Relaxed structures from a DFT study of these cases:
- bis(ethylcyclopentadienyl)ruthenium adsorbed on a full inhibitor layer of acetic acid (bound by AcOH + OH* → C2H3O2* + H2O; 5.6 per nm²) on Cu2O(100) with 5.6 bridging OH per nm² (a model of copper's native oxide)
- the reaction Ru(EtCp)2 → C14H17Ru* + H* (by C-H scission; Ru(EtCp)2 = bis(ethylcyclopentadienyl)ruthenium) at a full inhibitor layer of acetic acid (bound by AcOH + OH* → C2H3O2* + H2O; 5.6 per nm²) on Cu2O(100) with 5.6 bridging OH per nm² (a model of copper's native oxide)
- the reaction [C2H3O2]* + Ru(EtCp)2 → EtCp* + [C2H3O2]Ru(EtCp)* (Ru(EtCp)2 = bis(ethylcyclopentadienyl)ruthenium) at a full inhibitor layer of acetic acid (bound by AcOH + OH* → C2H3O2* + H2O; 5.6 per nm²) on Cu2O(100) with 5.6 bridging OH per nm² (a model of copper's native oxide)
- bis(ethylcyclopentadienyl)ruthenium adsorbed on a full inhibitor layer of acetic acid (bound by AcOH + OH* → C2H3O2* + H2O; 5.6 per nm²), less one molecule per cell, on Cu2O(100) with 5.6 bridging OH per nm² (a model of copper's native oxide)
- the reaction Ru(EtCp)2 → C14H17Ru* + H* (by C-H scission, and then H2O leaves to the gas; Ru(EtCp)2 = bis(ethylcyclopentadienyl)ruthenium) at a full inhibitor layer of acetic acid (bound by AcOH + OH* → C2H3O2* + H2O; 5.6 per nm²), less one molecule per cell, on Cu2O(100) with 5.6 bridging OH per nm² (a model of copper's native oxide)
- the reaction [C2H3O2]* + Ru(EtCp)2 → EtCp* + [C2H3O2]Ru(EtCp)* (Ru(EtCp)2 = bis(ethylcyclopentadienyl)ruthenium) at a full inhibitor layer of acetic acid (bound by AcOH + OH* → C2H3O2* + H2O; 5.6 per nm²), less one molecule per cell, on Cu2O(100) with 5.6 bridging OH per nm² (a model of copper's native oxide)

They can include metastable forms and reference structures, such as a clean host or a free molecule. Learned potentials proposed many of the starting structures, and made any amorphous part.

A slab (C28Cu64H48O47Ru), relaxed in r2SCAN+rVV10 with the first 56 atoms held:
188
Lattice="11.9648 0 0 0 11.9648 0 0 0 30" pbc="T T F"
H 2.984 0.804 6.008
H 8.967 0.816 6.012
H 5.975 3.802 6.002
H 11.955 3.81 6.005
H 2.991 6.791 6.003
H 8.97 6.787 6
H 5.982 9.79 6.003
H 11.963 9.783 6.015
O 5.976 2.989 6.521
O 11.957 2.994 6.521
O 2.989 5.976 6.522
O 8.971 5.975 6.521
O 5.98 8.975 6.521
O 11.962 8.967 6.53
O 2.984 11.954 6.526
O 8.966 11.963 6.525
Cu 1.565 0.014 7.71
Cu 4.402 0.014 7.711
Cu 7.549 0.019 7.712
Cu 10.384 0.017 7.71
Cu 1.411 3.013 7.706
Cu 4.558 3.011 7.706
Cu 7.394 3.013 7.707
Cu 10.54 3.014 7.707
Cu 1.57 6.001 7.707
Cu 4.406 5.999 7.709
Cu 7.552 5.999 7.706
Cu 10.388 6.001 7.708
Cu 1.416 8.988 7.714
Cu 4.563 8.997 7.707
Cu 7.397 8.995 7.708
Cu 10.542 8.988 7.713
O 5.975 0.001 8.656
O 2.984 2.989 8.651
O 8.967 2.991 8.653
O 5.98 5.982 8.652
O 11.962 5.983 8.652
O 2.992 8.972 8.655
O 8.968 8.971 8.656
O 11.957 11.963 8.655
Cu 2.983 1.487 9.713
Cu 5.978 1.505 9.71
Cu 8.969 1.488 9.714
Cu 11.959 1.503 9.708
Cu 2.985 4.491 9.708
Cu 5.98 4.481 9.716
Cu 8.97 4.493 9.71
Cu 11.96 4.482 9.714
Cu 2.989 7.469 9.715
Cu 5.978 7.486 9.708
Cu 8.969 7.469 9.718
Cu 11.961 7.485 9.71
Cu 2.986 10.476 9.71
Cu 5.977 10.463 9.717
Cu 8.969 10.476 9.71
Cu 11.958 10.46 9.715
O 0.125 2.99 10.784
O 5.898 2.99 10.8
O 2.967 5.976 10.778
O 8.905 5.981 10.789
O 0.072 8.969 10.787
O 5.915 8.976 10.781
O 3.142 11.96 10.804
O 8.822 11.958 10.782
Cu 7.477 3.045 11.743
Cu 10.387 11.904 11.738
Cu 10.545 3.038 11.774
Cu 1.469 6.01 11.845
Cu 7.394 5.989 11.845
Cu 10.417 6.022 11.831
Cu 10.522 8.912 11.842
Cu 1.577 11.933 11.773
Cu 1.568 2.897 11.939
Cu 4.417 2.94 11.904
Cu 4.441 5.95 11.866
Cu 1.554 9.046 11.896
Cu 7.379 8.97 11.879
Cu 4.555 0.072 12.024
Cu 7.416 0.105 11.98
Cu 4.525 9.109 11.976
O 11.948 11.867 12.691
O 9.002 3.059 12.768
O 8.951 8.906 12.802
O 5.915 6.011 12.932
O 11.916 6.106 12.864
O 3.013 9.161 13.002
O 6.017 0.245 13.145
O 3.012 2.773 13.084
Cu 9.163 1.423 13.608
Cu 11.815 1.472 13.674
Cu 6.112 4.385 13.729
Cu 3.06 7.446 13.674
Cu 5.944 7.811 13.669
Cu 6.16 10.332 13.729
Cu 11.881 10.326 13.704
Cu 0.001 4.506 13.769
Cu 2.94 4.484 13.786
Cu 8.894 4.606 13.764
Cu 0.301 7.731 13.784
Cu 9.057 10.437 13.837
Cu 8.628 7.443 13.867
Cu 2.609 1.106 13.954
Cu 3.634 10.744 13.979
Cu 5.047 0.735 14.68
O 6.229 2.885 14.82
O 11.752 2.969 14.801
O 9.133 0.025 14.892
O 3.045 5.998 14.909
O 8.532 5.969 15.002
H 7.082 2.444 15.06
O 0.098 9.141 15.148
O 1.526 0.142 15.236
O 0.955 6.543 15.533
O 5.478 7.944 15.544
O 9.871 8.991 15.585
H 5.743 2.906 15.7
O 6.338 10.005 15.666
C 2.086 6.185 15.827
O 2.908 10.449 15.827
C 11.048 8.836 15.925
C 8.524 0.363 16.01
O 7.988 1.461 16.12
H 2.767 2.777 16.053
C 0.002 3.012 16.129
C 1.951 11.216 16.058
C 5.807 8.982 16.185
C 8.99 5.841 16.259
H 11.172 1.045 16.392
C 4.36 1.219 16.384
O 0.728 3.839 16.628
O 9.777 4.967 16.553
C 3.297 2.128 16.738
H 7.554 3.785 16.811
H 5.399 5.441 16.78
H 8.647 10.349 16.83
C 11.182 2.006 16.906
H 10.158 2.383 16.967
H 8.665 7.821 16.969
H 7.294 6.736 17.148
C 2.543 5.985 17.226
C 8.377 6.803 17.231
H 0.156 11.026 17.195
C 8.625 11.382 17.163
H 2.998 4.997 17.317
H 11.145 7.23 17.302
C 11.401 8.291 17.279
H 3.316 6.73 17.437
C 1.227 11.134 17.368
H 0.498 8.387 17.479
C 4.743 0.608 17.63
C 6.844 3.93 17.607
C 5.713 4.808 17.6
C 5.505 9.009 17.657
H 9.565 11.6 17.682
H 5.533 11.843 17.737
H 4.551 9.532 17.769
H 1.384 0.107 17.9
H 11.588 1.906 17.91
Ru 5.01 2.766 17.93
H 1.709 6.075 17.915
H 7.804 11.563 17.852
H 10.81 8.804 18.04
H 1.598 10.307 17.967
C 3.002 2.025 18.135
H 5.411 8 18.055
H 8.69 6.558 18.244
H 6.265 9.565 18.202
H 8.362 1.78 18.528
C 3.917 1.079 18.706
H 2.237 2.581 18.662
C 6.933 3.293 18.882
C 5.1 4.721 18.889
H 9.634 3.86 19.064
H 4.225 5.256 19.222
C 8.042 2.414 19.355
C 5.846 3.786 19.668
H 3.433 10.524 19.774
C 9.23 3.235 19.863
C 3.983 0.631 20.133
H 7.673 1.754 20.147
H 10.028 2.584 20.226
H 2.077 11.552 20.237
H 5.027 0.423 20.388
C 3.135 11.355 20.417
H 5.625 3.49 20.684
H 8.928 3.888 20.685
H 3.662 1.45 20.784
H 3.246 11.036 21.456

A slab (C28Cu64H48O47Ru), relaxed in r2SCAN+rVV10 with the first 56 atoms held:
188
Lattice="11.9648 0 0 0 11.9648 0 0 0 30" pbc="T T F"
H 2.984 0.804 6.008
H 8.967 0.816 6.012
H 5.975 3.802 6.002
H 11.955 3.81 6.005
H 2.991 6.791 6.003
H 8.97 6.787 6
H 5.982 9.79 6.003
H 11.963 9.783 6.015
O 5.976 2.989 6.521
O 11.957 2.994 6.521
O 2.989 5.976 6.522
O 8.971 5.975 6.521
O 5.98 8.975 6.521
O 11.962 8.967 6.53
O 2.984 11.954 6.526
O 8.966 11.963 6.525
Cu 1.565 0.014 7.71
Cu 4.402 0.014 7.711
Cu 7.549 0.019 7.712
Cu 10.384 0.017 7.71
Cu 1.411 3.013 7.706
Cu 4.558 3.011 7.706
Cu 7.394 3.013 7.707
Cu 10.54 3.014 7.707
Cu 1.57 6.001 7.707
Cu 4.406 5.999 7.709
Cu 7.552 5.999 7.706
Cu 10.388 6.001 7.708
Cu 1.416 8.988 7.714
Cu 4.563 8.997 7.707
Cu 7.397 8.995 7.708
Cu 10.542 8.988 7.713
O 5.975 0.001 8.656
O 2.984 2.989 8.651
O 8.967 2.991 8.653
O 5.98 5.982 8.652
O 11.962 5.983 8.652
O 2.992 8.972 8.655
O 8.968 8.971 8.656
O 11.957 11.963 8.655
Cu 2.983 1.487 9.713
Cu 5.978 1.505 9.71
Cu 8.969 1.488 9.714
Cu 11.959 1.503 9.708
Cu 2.985 4.491 9.708
Cu 5.98 4.481 9.716
Cu 8.97 4.493 9.71
Cu 11.96 4.482 9.714
Cu 2.989 7.469 9.715
Cu 5.978 7.486 9.708
Cu 8.969 7.469 9.718
Cu 11.961 7.485 9.71
Cu 2.986 10.476 9.71
Cu 5.977 10.463 9.717
Cu 8.969 10.476 9.71
Cu 11.958 10.46 9.715
O 0.12 2.991 10.779
O 5.881 2.994 10.792
O 2.969 5.975 10.786
O 9.001 5.981 10.781
O 5.939 8.971 10.799
O 11.957 8.967 10.791
O 3.105 11.96 10.804
O 8.845 11.959 10.79
Cu 7.445 3.009 11.74
Cu 10.538 2.965 11.756
Cu 4.451 5.897 11.85
Cu 7.488 5.998 11.811
Cu 10.497 5.982 11.84
Cu 1.564 11.921 11.812
Cu 10.391 11.918 11.779
Cu 1.544 2.886 11.939
Cu 4.407 2.909 11.888
Cu 1.512 5.996 11.884
Cu 7.403 9.028 11.889
Cu 10.446 8.973 11.854
Cu 1.502 9.085 11.851
Cu 4.499 9.054 11.935
Cu 4.546 0.076 11.975
Cu 7.419 0.109 11.961
O 8.982 2.939 12.722
O 5.982 5.958 12.843
O 11.944 11.869 12.752
O 0.012 6 12.918
O 8.921 9.004 12.898
O 2.983 9.247 12.919
O 2.992 2.697 13.046
O 5.993 0.275 13.103
Cu 9.109 1.386 13.691
Cu 9.075 4.501 13.678
Cu 0.057 7.702 13.655
Cu 11.77 1.432 13.779
Cu 6.211 4.408 13.812
Cu 11.857 4.404 13.794
Cu 8.838 7.429 13.809
Cu 11.776 10.349 13.768
Cu 2.654 7.722 13.893
Cu 3.621 10.813 13.93
Cu 2.557 1.136 14.049
Cu 3.41 4.228 13.977
Cu 5.39 7.3 13.958
Cu 8.996 10.476 14.012
Cu 6.186 10.566 13.965
Cu 5.075 0.844 14.67
O 11.64 2.921 14.896
O 8.894 5.923 14.867
O 9.005 0.079 15.038
O 6.466 3.107 15.119
O 11.922 9.005 15.057
O 1.523 0.164 15.34
H 7.303 2.663 15.411
O 2.109 6.784 15.393
O 3.696 5.208 15.515
O 4.966 7.98 15.623
O 6.401 9.702 15.621
O 2.926 10.439 15.766
H 5.839 2.963 15.875
C 10.974 8.681 15.924
O 9.853 9.177 15.895
C 2.823 5.967 16.038
C 1.944 11.153 16.058
C 8.544 0.495 16.198
C 11.927 3.115 16.192
C 8.888 5.681 16.186
C 5.64 8.875 16.204
H 2.855 2.867 16.285
C 4.425 1.253 16.406
O 8.243 1.674 16.361
H 11.504 6.687 16.489
H 11.347 1.099 16.636
O 0.554 4.111 16.553
O 9.437 4.699 16.636
H 7.048 6.563 16.68
H 8.402 7.689 16.752
C 3.346 2.095 16.863
C 11.402 7.675 16.95
H 8.257 10.473 16.939
C 8.094 6.668 16.983
C 11.385 2.075 17.117
H 0.112 10.809 17.103
H 0.427 7.938 17.317
C 1.179 10.878 17.322
C 8.486 11.466 17.311
H 10.369 2.391 17.367
H 7.534 3.812 17.417
C 4.749 0.427 17.543
H 5.268 5.296 17.518
C 2.656 5.92 17.524
H 5.52 11.637 17.54
C 5.518 8.942 17.697
H 1.629 6.148 17.79
H 10.681 7.624 17.762
H 1.529 9.961 17.788
H 9.474 11.427 17.783
H 2.93 4.938 17.898
H 4.591 9.476 17.924
H 0.017 2.034 18.025
H 8.182 6.456 18.045
H 3.315 6.675 17.963
H 1.321 11.717 18.005
H 7.759 11.8 18.049
H 5.45 7.94 18.119
H 6.355 9.482 18.134
C 2.985 1.741 18.2
Ru 4.995 2.498 18.239
C 6.783 3.79 18.186
C 5.606 4.594 18.265
C 3.861 0.694 18.637
H 8.474 1.707 18.841
H 2.203 2.196 18.793
C 6.866 2.973 19.352
C 4.946 4.273 19.49
C 8.056 2.161 19.739
H 9.468 3.805 19.707
H 3.158 11.019 19.779
H 4.028 4.706 19.858
H 5.681 10.91 19.858
C 3.762 11.923 19.937
C 5.719 3.271 20.152
H 7.762 1.35 20.413
C 9.129 3.032 20.4
C 5.101 11.528 20.545
H 3.199 0.574 20.646
H 9.995 2.432 20.69
H 5.693 0.45 20.768
H 5.487 2.829 21.111
H 8.741 3.525 21.294
H 4.961 10.959 21.466

A slab (C14Cu64H30O47), relaxed in r2SCAN+rVV10 with the first 56 atoms held:
155
Lattice="11.9648 0 0 0 11.9648 0 0 0 25" pbc="T T F"
H 2.984 0.804 6.008
H 8.967 0.816 6.012
H 5.975 3.802 6.002
H 11.955 3.81 6.005
H 2.991 6.791 6.003
H 8.97 6.787 6
H 5.982 9.79 6.003
H 11.963 9.783 6.015
O 5.976 2.989 6.521
O 11.957 2.994 6.521
O 2.989 5.976 6.522
O 8.971 5.975 6.521
O 5.98 8.975 6.521
O 11.962 8.967 6.53
O 2.984 11.954 6.526
O 8.966 11.963 6.525
Cu 1.565 0.014 7.71
Cu 4.402 0.014 7.711
Cu 7.549 0.019 7.712
Cu 10.384 0.017 7.71
Cu 1.411 3.013 7.706
Cu 4.558 3.011 7.706
Cu 7.394 3.013 7.707
Cu 10.54 3.014 7.707
Cu 1.57 6.001 7.707
Cu 4.406 5.999 7.708
Cu 7.552 5.999 7.706
Cu 10.388 6.001 7.708
Cu 1.416 8.988 7.714
Cu 4.563 8.997 7.707
Cu 7.397 8.995 7.708
Cu 10.542 8.988 7.713
O 5.975 0.001 8.656
O 2.984 2.989 8.651
O 8.967 2.991 8.653
O 5.98 5.982 8.652
O 11.962 5.983 8.652
O 2.992 8.972 8.655
O 8.968 8.971 8.656
O 11.957 11.963 8.655
Cu 2.983 1.487 9.713
Cu 5.978 1.505 9.71
Cu 8.969 1.488 9.714
Cu 11.959 1.503 9.708
Cu 2.985 4.491 9.708
Cu 5.98 4.481 9.716
Cu 8.97 4.493 9.71
Cu 11.96 4.482 9.714
Cu 2.989 7.469 9.715
Cu 5.978 7.486 9.708
Cu 8.969 7.469 9.718
Cu 11.961 7.485 9.71
Cu 2.986 10.476 9.71
Cu 5.977 10.463 9.717
Cu 8.969 10.476 9.71
Cu 11.958 10.46 9.715
O 0.018 2.992 10.777
O 5.966 2.994 10.773
O 3.029 5.976 10.802
O 8.942 5.977 10.791
O 6.042 8.968 10.795
O 11.871 8.97 10.792
O 2.931 11.963 10.802
O 8.998 11.96 10.795
Cu 4.475 2.927 11.829
Cu 7.474 2.916 11.809
Cu 10.486 2.924 11.82
Cu 1.53 6.018 11.85
Cu 10.438 5.994 11.85
Cu 1.419 9.028 11.83
Cu 4.536 8.968 11.833
Cu 1.489 3.002 11.859
Cu 4.476 6.018 11.936
Cu 7.478 6.059 11.897
Cu 7.491 9.001 11.919
Cu 10.421 8.966 11.934
Cu 1.471 11.94 11.915
Cu 4.427 11.902 11.861
Cu 7.497 11.914 11.856
Cu 10.448 11.903 11.924
O 8.98 2.822 12.841
O 2.979 9.07 12.786
O 2.99 2.918 12.891
O 0.005 6.061 12.858
O 5.958 11.831 12.856
O 5.992 6.122 12.969
O 8.942 8.995 13.032
O 11.949 11.864 12.991
Cu 9.02 4.438 13.714
Cu 0.048 7.686 13.746
Cu 6.058 1.454 13.773
Cu 6.084 4.47 13.791
Cu 11.825 4.496 13.785
Cu 8.973 1.301 13.881
Cu 11.753 1.495 13.886
Cu 8.891 7.408 13.945
Cu 2.697 7.6 13.888
Cu 11.819 10.297 13.93
Cu 2.55 1.484 13.966
Cu 3.427 10.368 14.022
Cu 6.27 10.387 13.974
Cu 3.398 4.289 14.051
Cu 9.071 10.511 14.106
Cu 5.429 7.417 14.152
O 6.05 2.955 14.822
O 11.668 3.037 14.927
O 8.902 5.851 14.949
O 0.009 8.939 15.202
O 9.124 0.037 15.261
H 6.751 2.873 15.488
O 2.229 6.82 15.503
O 2.089 0.695 15.582
O 3.666 5.108 15.681
O 6.583 9.731 15.688
O 3.661 11.067 15.73
O 5.013 8.142 15.818
O 9.845 8.976 15.918
C 11.003 8.597 16.047
C 8.459 5.429 16.137
C 11.684 3.276 16.241
C 2.91 5.992 16.174
C 2.826 11.867 16.239
C 5.744 9.038 16.332
C 8.395 0.261 16.365
O 7.565 1.145 16.419
O 8.481 4.245 16.415
H 11.496 1.173 16.656
O 0.021 4.372 16.67
H 6.818 6.519 16.846
H 11.574 6.68 16.766
H 8.321 7.466 16.833
C 7.896 6.484 17.038
C 11.233 2.134 17.097
H 10.142 2.208 17.162
C 11.449 7.696 17.155
H 8.504 10.315 17.287
H 0.46 8.007 17.525
C 8.745 11.349 17.529
C 2.787 6.045 17.667
H 9.82 11.39 17.712
C 2.661 11.878 17.731
C 5.646 9.269 17.81
H 1.853 5.545 17.935
H 2.734 7.08 18.002
H 10.707 7.685 17.951
H 5.699 10.337 18.015
H 1.662 11.504 17.969
H 2.72 0.938 18.098
H 11.647 2.234 18.098
H 3.618 5.525 18.137
H 8.042 6.191 18.076
H 4.732 8.835 18.207
H 3.405 11.254 18.216
H 6.503 8.793 18.296
H 8.199 11.678 18.41

A slab (C14Cu64H30O47), relaxed in r2SCAN+rVV10 with the first 56 atoms held:
155
Lattice="11.9648 0 0 0 11.9648 0 0 0 25" pbc="T T F"
H 2.984 0.804 6.008
H 8.967 0.816 6.012
H 5.975 3.802 6.002
H 11.955 3.81 6.005
H 2.991 6.791 6.003
H 8.97 6.787 6
H 5.982 9.79 6.003
H 11.963 9.783 6.015
O 5.976 2.989 6.521
O 11.957 2.994 6.521
O 2.989 5.976 6.522
O 8.971 5.975 6.521
O 5.98 8.975 6.521
O 11.962 8.967 6.53
O 2.984 11.954 6.526
O 8.966 11.963 6.525
Cu 1.565 0.014 7.71
Cu 4.402 0.014 7.711
Cu 7.549 0.019 7.712
Cu 10.384 0.017 7.71
Cu 1.411 3.013 7.706
Cu 4.558 3.011 7.706
Cu 7.394 3.013 7.707
Cu 10.54 3.014 7.707
Cu 1.57 6.001 7.707
Cu 4.406 5.999 7.708
Cu 7.552 5.999 7.706
Cu 10.388 6.001 7.708
Cu 1.416 8.988 7.714
Cu 4.563 8.997 7.707
Cu 7.397 8.995 7.708
Cu 10.542 8.988 7.713
O 5.975 0.001 8.656
O 2.984 2.989 8.651
O 8.967 2.991 8.653
O 5.98 5.982 8.652
O 11.962 5.983 8.652
O 2.992 8.972 8.655
O 8.968 8.971 8.656
O 11.957 11.963 8.655
Cu 2.983 1.487 9.713
Cu 5.978 1.505 9.71
Cu 8.969 1.488 9.714
Cu 11.959 1.503 9.708
Cu 2.985 4.491 9.708
Cu 5.98 4.481 9.716
Cu 8.97 4.493 9.71
Cu 11.96 4.482 9.714
Cu 2.989 7.469 9.715
Cu 5.978 7.486 9.708
Cu 8.969 7.469 9.718
Cu 11.961 7.485 9.71
Cu 2.986 10.476 9.71
Cu 5.977 10.463 9.717
Cu 8.969 10.476 9.71
Cu 11.958 10.46 9.715
O 0.024 2.996 10.781
O 5.959 2.993 10.782
O 3.05 5.975 10.783
O 8.919 5.977 10.793
O 0.03 8.969 10.789
O 5.987 8.973 10.789
O 3.015 11.96 10.81
O 8.888 11.957 10.802
Cu 10.408 0.02 11.82
Cu 7.472 2.897 11.816
Cu 10.485 2.906 11.822
Cu 1.534 6.004 11.81
Cu 10.437 5.981 11.823
Cu 7.503 8.979 11.82
Cu 1.49 2.867 11.871
Cu 4.477 2.878 11.857
Cu 7.429 6.043 11.879
Cu 4.527 6.057 11.876
Cu 1.528 9.032 11.855
Cu 4.563 9.045 11.95
Cu 10.502 9.057 11.852
Cu 4.468 11.938 11.946
Cu 7.445 11.904 11.945
Cu 1.504 11.954 11.864
O 8.981 2.753 12.847
O 0.01 6.03 12.826
O 11.917 0.055 12.855
O 2.984 2.712 12.915
O 8.996 9.049 12.889
O 3.014 9.14 12.929
O 5.973 6.193 12.978
O 5.96 11.834 13.023
Cu 2.999 4.372 13.699
Cu 8.972 4.406 13.664
Cu 6.245 8.013 13.742
Cu 6.019 4.53 13.752
Cu 11.928 4.474 13.784
Cu 8.981 7.446 13.805
Cu 2.905 7.514 13.773
Cu 11.957 7.546 13.847
Cu 11.829 10.482 13.833
Cu 6.089 1.509 13.869
Cu 11.828 1.545 13.898
Cu 8.838 1.285 13.981
Cu 2.573 10.592 14.012
Cu 3.409 1.437 14.181
Cu 8.142 9.953 14.247
Cu 5.451 10.488 14.203
O 2.945 5.915 14.735
O 8.986 5.889 14.827
O 6.087 3.059 14.868
O 11.86 3.043 14.968
O 11.81 9.013 14.957
H 6.863 3.199 15.439
O 8.855 0.602 15.694
O 6.057 7.864 15.664
O 2.063 11.229 15.695
O 4.877 9.76 15.819
O 3.681 0.794 15.905
O 7.78 10.608 15.935
C 8.554 5.583 16.053
C 3.087 5.972 16.067
C 11.651 3.299 16.268
O 8.174 4.452 16.306
C 5.412 8.723 16.321
C 11.51 9.155 16.262
H 4.229 4.19 16.356
C 8.322 11.657 16.389
C 2.865 11.92 16.388
H 2.486 3.966 16.47
O 3.047 7.037 16.645
H 8.742 7.658 16.639
O 11.628 4.443 16.673
C 3.303 4.644 16.726
H 11.631 7.038 16.652
O 11.001 10.175 16.672
H 0.125 1.26 16.801
H 10.416 1.74 16.949
C 11.442 2.082 17.111
C 8.635 6.668 17.079
C 11.917 7.99 17.106
H 1.044 7.981 17.167
H 9.503 6.449 17.706
H 7.745 6.633 17.703
H 3.352 4.769 17.805
C 5.315 8.55 17.807
C 2.81 11.753 17.876
C 8.365 11.822 17.877
H 5.358 7.498 18.073
H 11.492 8.081 18.102
H 2.739 10.693 18.116
H 1.901 0.265 18.249
H 8.294 0.908 18.151
H 11.584 2.326 18.161
H 4.4 8.994 18.187
H 6.171 9.066 18.25
H 9.332 11.435 18.209
H 3.676 0.242 18.35
H 7.577 11.243 18.351

A slab (C28Cu64H48O47Ru), relaxed in r2SCAN+rVV10 with the first 56 atoms held:
188
Lattice="11.9648 0 0 0 11.9648 0 0 0 30" pbc="T T F"
H 2.984 0.804 6.008
H 8.967 0.816 6.012
H 5.975 3.802 6.002
H 11.955 3.81 6.005
H 2.991 6.791 6.003
H 8.97 6.787 6
H 5.982 9.79 6.003
H 11.963 9.783 6.015
O 5.976 2.989 6.521
O 11.957 2.994 6.521
O 2.989 5.976 6.522
O 8.971 5.975 6.521
O 5.98 8.975 6.521
O 11.962 8.967 6.53
O 2.984 11.954 6.526
O 8.966 11.963 6.525
Cu 1.565 0.014 7.71
Cu 4.402 0.014 7.711
Cu 7.549 0.019 7.712
Cu 10.384 0.017 7.71
Cu 1.411 3.013 7.706
Cu 4.558 3.011 7.706
Cu 7.394 3.013 7.707
Cu 10.54 3.014 7.707
Cu 1.57 6.001 7.707
Cu 4.406 5.999 7.709
Cu 7.552 5.999 7.706
Cu 10.388 6.001 7.708
Cu 1.416 8.988 7.714
Cu 4.563 8.997 7.707
Cu 7.397 8.995 7.708
Cu 10.542 8.988 7.713
O 5.975 0.001 8.656
O 2.984 2.989 8.651
O 8.967 2.991 8.653
O 5.98 5.982 8.652
O 11.962 5.983 8.652
O 2.992 8.972 8.655
O 8.968 8.971 8.656
O 11.957 11.963 8.655
Cu 2.983 1.487 9.713
Cu 5.978 1.505 9.71
Cu 8.969 1.488 9.714
Cu 11.959 1.503 9.708
Cu 2.985 4.491 9.708
Cu 5.98 4.481 9.716
Cu 8.97 4.493 9.71
Cu 11.96 4.482 9.714
Cu 2.989 7.469 9.715
Cu 5.978 7.486 9.708
Cu 8.969 7.469 9.718
Cu 11.961 7.485 9.71
Cu 2.986 10.476 9.71
Cu 5.977 10.463 9.717
Cu 8.969 10.476 9.71
Cu 11.958 10.46 9.715
O 3.04 0.001 10.788
O 0.117 2.998 10.827
O 5.841 2.99 10.801
O 2.973 5.98 10.775
O 8.763 5.974 10.768
O 0.063 8.973 10.774
O 6.019 8.97 10.779
O 9.01 11.953 10.801
Cu 1.537 0.124 11.823
Cu 10.536 0.082 11.821
Cu 7.4 2.828 11.785
Cu 10.514 2.896 11.819
Cu 10.276 5.888 11.777
Cu 1.428 5.971 11.777
Cu 7.546 8.924 11.789
Cu 1.574 9.028 11.815
Cu 10.506 9.035 11.784
Cu 4.555 11.856 11.811
Cu 4.369 3.071 11.947
Cu 7.277 6.029 11.859
Cu 4.574 8.99 11.905
Cu 7.541 11.845 11.894
Cu 1.555 3.056 12.049
Cu 4.363 6.063 11.975
O 11.818 5.935 12.737
O 8.946 2.637 12.788
O 0.057 0.268 12.89
O 9.04 8.93 12.854
O 3.049 8.993 12.903
O 6.018 11.709 12.907
O 5.86 6.179 13.009
O 3.016 3.148 13.193
Cu 8.82 4.29 13.612
Cu 5.97 4.475 13.668
Cu 2.576 7.355 13.67
Cu 11.748 7.503 13.669
Cu 6.286 7.992 13.704
Cu 0.171 10.58 13.666
Cu 6.129 1.355 13.765
Cu 11.801 4.44 13.797
Cu 8.88 7.329 13.776
Cu 2.86 10.582 13.809
Cu 9.02 1.123 13.911
Cu 2.597 4.852 13.859
Cu 11.758 1.691 14.008
Cu 8.091 9.797 14.194
Cu 5.616 10.445 14.197
O 5.965 2.928 14.699
O 11.83 9.047 14.682
O 2.901 0.182 14.773
O 8.715 5.77 14.801
Cu 3.832 3.086 15.124
O 11.623 3.152 15.142
O 1.911 6.194 15.134
O 9.443 0.141 15.454
H 6.547 3.088 15.463
O 5.796 7.677 15.568
O 2.732 8.086 15.94
O 5.178 9.803 15.878
C 3.29 0.338 15.977
C 8.237 5.421 15.986
C 11.72 9.275 15.99
O 8.143 10.354 15.978
H 4.251 5.219 16.06
C 2.168 7.013 16.142
H 1.819 3.954 16.219
O 7.916 4.259 16.2
O 3.965 1.37 16.26
C 11.063 3.571 16.28
C 5.37 8.617 16.284
C 8.98 11.258 16.277
H 11.159 7.219 16.391
H 7.451 1.265 16.501
O 0.159 10.314 16.47
O 11.05 4.754 16.567
H 8.066 7.468 16.639
H 9.905 8.443 16.554
H 9.43 2.355 16.719
C 10.961 8.232 16.743
H 2.763 10.346 16.684
C 3.944 4.452 16.768
C 2.665 3.837 16.883
H 10.965 1.562 17.022
C 8.167 6.467 17.049
C 10.437 2.506 17.111
C 2.899 11.356 17.06
C 7.044 1.219 17.501
H 0.879 5.922 17.488
C 1.698 6.636 17.515
H 6.014 11.199 17.526
H 1.937 11.69 17.457
H 9.091 6.392 17.628
H 7.325 6.249 17.703
C 5.124 8.353 17.742
H 10.537 11.076 17.7
C 9.467 11.289 17.698
H 11.143 8.315 17.811
H 1.002 1.847 17.857
H 4.929 7.296 17.91
H 3.639 11.394 17.855
C 6.275 0.144 18.049
Ru 5.144 1.963 18
C 4.662 4.196 17.983
H 1.417 7.55 18.038
H 9.314 0.311 18.128
H 10.359 2.831 18.146
H 2.53 6.18 18.054
H 4.292 8.956 18.101
C 2.581 3.217 18.155
H 5.56 4.723 18.274
H 6.024 8.64 18.294
H 8.932 10.55 18.29
H 7.658 3.192 18.364
C 7.162 2.243 18.503
C 1.379 2.491 18.658
H 0.579 3.219 18.847
C 3.774 3.5 18.868
C 5.883 0.508 19.382
H 2.398 0.925 19.742
C 6.452 1.808 19.661
C 1.605 1.658 19.909
H 3.9 3.397 19.938
H 4.314 11.114 19.861
H 0.696 1.125 20.194
C 5.162 11.595 20.357
H 6.351 2.36 20.584
H 5.837 10.776 20.642
H 1.903 2.282 20.755
H 4.073 1.211 21.362
C 4.694 0.351 21.615
H 5.543 0.707 22.202
H 4.107 11.65 22.249
